Relaxed point defects in Ti5B6 (Cmmm)

Each is one defect in a periodic cell, named by the atoms that it adds and removes. Nearby atoms may have rearranged, and its site needn't be the most stable one. Unless it was free, the lattice is the bulk crystal's, which may come from another functional.

Cu in place of one Ti atom (B54CuTi44), relaxed in PBEsol:
99
Lattice="9.0731 0 -3.2367 0 0 9.7101 -7.5609 -11.0396 0" pbc="T T T"
B -0.005 -10.165 -1.619
B 1.513 -9.307 -1.619
B -1.506 -9.231 -1.618
Cu 1.513 -6.688 -1.619
Ti 3.027 -4.306 -1.62
Ti 6.054 -4.297 -1.616
B 6.048 -1.804 -1.618
B 4.535 -0.879 -1.617
B 7.558 -0.884 -1.619
Ti -4.539 -11.036 -0.001
Ti -1.509 -11.038 0
Ti -3.025 -8.514 0
Ti 0.013 -8.51 -0.012
Ti 3.009 -8.51 -0.012
B -3.025 -6.016 0
B -0.007 -6.001 0.017
B 3.033 -5.999 0.02
B -1.511 -5.033 -0.007
B 1.513 -5.015 0.015
B 4.538 -5.034 -0.005
Ti -1.511 -2.531 -0.004
Ti 1.512 -2.536 -0.007
Ti 4.535 -2.528 -0.004
Ti 0.001 -0.002 -0.001
B -6.043 -10.165 1.618
B -3.024 -10.159 1.618
B 0 -10.157 1.612
B -4.542 -9.23 1.619
B -1.508 -9.236 1.615
B 1.512 -9.23 1.606
Ti -4.516 -6.741 1.622
Ti -1.506 -6.742 1.607
Ti 1.512 -6.742 1.628
Ti 0.001 -4.303 1.612
Ti 3.025 -4.304 1.614
Ti 6.049 -4.302 1.618
B 0 -1.808 1.617
B 3.026 -1.806 1.618
B 6.049 -1.805 1.619
B 1.516 -0.886 1.617
B 4.538 -0.879 1.617
B 7.561 -0.879 1.619
Ti -4.537 -11.037 3.237
Ti 1.512 -11.037 3.237
Ti -3.018 -8.513 3.234
Ti 0.002 -8.514 3.238
Ti 3.023 -8.515 3.236
B -3.023 -6.016 3.231
B 0.001 -6.012 3.237
B 3.023 -6.012 3.236
B -1.509 -5.029 3.237
B 1.513 -5.033 3.236
B 4.534 -5.029 3.236
Ti -1.513 -2.531 3.237
Ti 1.513 -2.526 3.238
Ti 4.536 -2.528 3.237
Ti 0 -0.004 3.238
Ti 6.05 0 3.237
B -6.049 -10.156 4.85
Ti -4.549 -6.743 4.84
Ti 1.512 -6.741 4.845
B -3.025 -10.158 4.855
B 0 -10.156 4.86
B -4.538 -9.232 4.851
B -1.51 -9.232 4.859
B 1.513 -9.23 4.868
Ti -1.5 -6.742 4.87
Ti 0 -4.304 4.859
Ti 3.023 -4.302 4.861
Ti 6.044 -4.296 4.854
B 0 -1.803 4.855
B 3.024 -1.804 4.857
B 6.047 -1.801 4.854
B 1.512 -0.879 4.855
B 4.536 -0.876 4.856
B 7.562 -0.879 4.857
Ti -4.539 -11.037 6.474
Ti -1.512 -11.035 6.473
Ti -3.029 -8.513 6.477
Ti 0.015 -8.51 6.485
Ti 3.013 -8.509 6.486
B -3.026 -6.015 6.479
B -0.008 -6 6.454
B 3.031 -6 6.455
B -1.513 -5.033 6.479
B 1.512 -5.015 6.459
B 4.535 -5.032 6.481
Ti -1.511 -2.526 6.477
Ti 1.512 -2.532 6.478
Ti 4.534 -2.529 6.477
B -6.049 -10.157 8.097
B -3.025 -10.16 8.091
B -4.54 -9.236 8.095
Ti -4.543 -6.742 8.103
Ti -1.533 -6.74 8.088
Ti -0.003 -4.306 8.094
B -0.001 -1.803 8.092
B 3.025 -1.805 8.091
B 1.512 -0.878 8.093

Cu in place of one B atom (B53CuTi45), relaxed in PBEsol:
99
Lattice="9.0731 0 -3.2367 0 0 9.7101 -7.5609 -11.0396 0" pbc="T T T"
Ti 9.071 0 -3.234
B -0.001 -10.161 -1.617
B -1.513 -9.238 -1.619
B 1.512 -9.239 -1.618
Ti 1.51 -6.764 -1.602
Ti 3.112 -4.283 -1.565
Ti 6.039 -4.3 -1.615
B 6.048 -1.799 -1.618
B 4.538 -0.873 -1.615
B 7.56 -0.877 -1.618
Ti -4.535 -11.036 0.002
Ti -1.511 -11.038 0
Ti 1.511 -11.037 -0.003
Ti -3.015 -8.519 0.002
Ti 0 -8.516 0
Ti 3.025 -8.513 -0.002
B -3.01 -6.017 0.008
B 0.001 -6.013 0.008
B 3.026 -6.014 0.008
B -1.518 -5.041 0.018
B 1.514 -5.028 -0.005
B 4.549 -5.042 0.015
Ti -1.521 -2.521 0.004
Ti 1.514 -2.526 0.004
Ti 4.541 -2.521 0.005
B -6.048 -10.162 1.62
B -3.023 -10.161 1.619
B 0 -10.158 1.617
B -4.535 -9.238 1.619
B -1.511 -9.236 1.619
B 1.512 -9.233 1.617
Ti -4.519 -6.752 1.627
Ti -1.511 -6.748 1.619
Ti 1.512 -6.743 1.618
Ti 0.005 -4.299 1.617
Ti 3.021 -4.299 1.62
Ti 6.058 -4.3 1.616
B -0.001 -1.802 1.618
B 3.025 -1.802 1.619
B 6.049 -1.799 1.618
B 1.512 -0.878 1.619
B 4.537 -0.876 1.619
B 7.559 -0.873 1.616
Ti -4.535 -11.037 3.235
Ti -1.51 -11.038 3.237
Ti 1.51 -11.032 3.237
Ti -3.023 -8.516 3.236
Ti 0.001 -8.516 3.237
Ti 3.025 -8.515 3.236
B -3.024 -6.02 3.236
B -0.002 -6.014 3.229
B 3.023 -6.014 3.228
B -1.525 -5.042 3.222
B 1.511 -5.029 3.242
B 4.543 -5.041 3.219
Ti -1.517 -2.521 3.232
Ti 1.51 -2.526 3.232
Ti 4.543 -2.521 3.232
B -6.049 -10.154 4.849
Ti -1.529 -6.752 4.846
Ti 1.513 -6.764 4.838
Ti -0.087 -4.283 4.801
Ti 3.109 -4.282 4.801
B -0.002 -1.79 4.848
B 3.027 -1.791 4.847
B 1.512 -0.867 4.839
B -3.024 -10.159 4.852
B -0.002 -10.16 4.855
B -4.537 -9.235 4.852
B -1.513 -9.237 4.855
B 1.512 -9.238 4.858
Ti -4.538 -6.749 4.854
Ti 6.049 -4.304 4.855
B 6.048 -1.797 4.855
B 4.539 -0.873 4.852
B 7.558 -0.874 4.858
Ti -4.535 -11.032 6.473
Ti -1.514 -11.038 6.473
Ti -3.033 -8.52 6.472
Ti 0.001 -8.517 6.474
Ti 3.023 -8.515 6.476
B -0.111 -6.114 6.474
B 3.135 -6.113 6.474
B -3.039 -6.017 6.465
B -1.538 -5.05 6.471
B 4.563 -5.049 6.476
Cu 1.512 -4.894 6.473
Ti -1.514 -2.522 6.473
Ti 4.538 -2.523 6.473
Ti 1.512 -2.444 6.473
B -6.049 -10.156 8.095
B -3.024 -10.16 8.094
B -4.535 -9.236 8.094
Ti -4.52 -6.75 8.084
Ti -1.529 -6.75 8.1
Ti -0.084 -4.282 8.147
B -0.003 -1.791 8.099
B 3.027 -1.789 8.099
B 1.512 -0.868 8.108
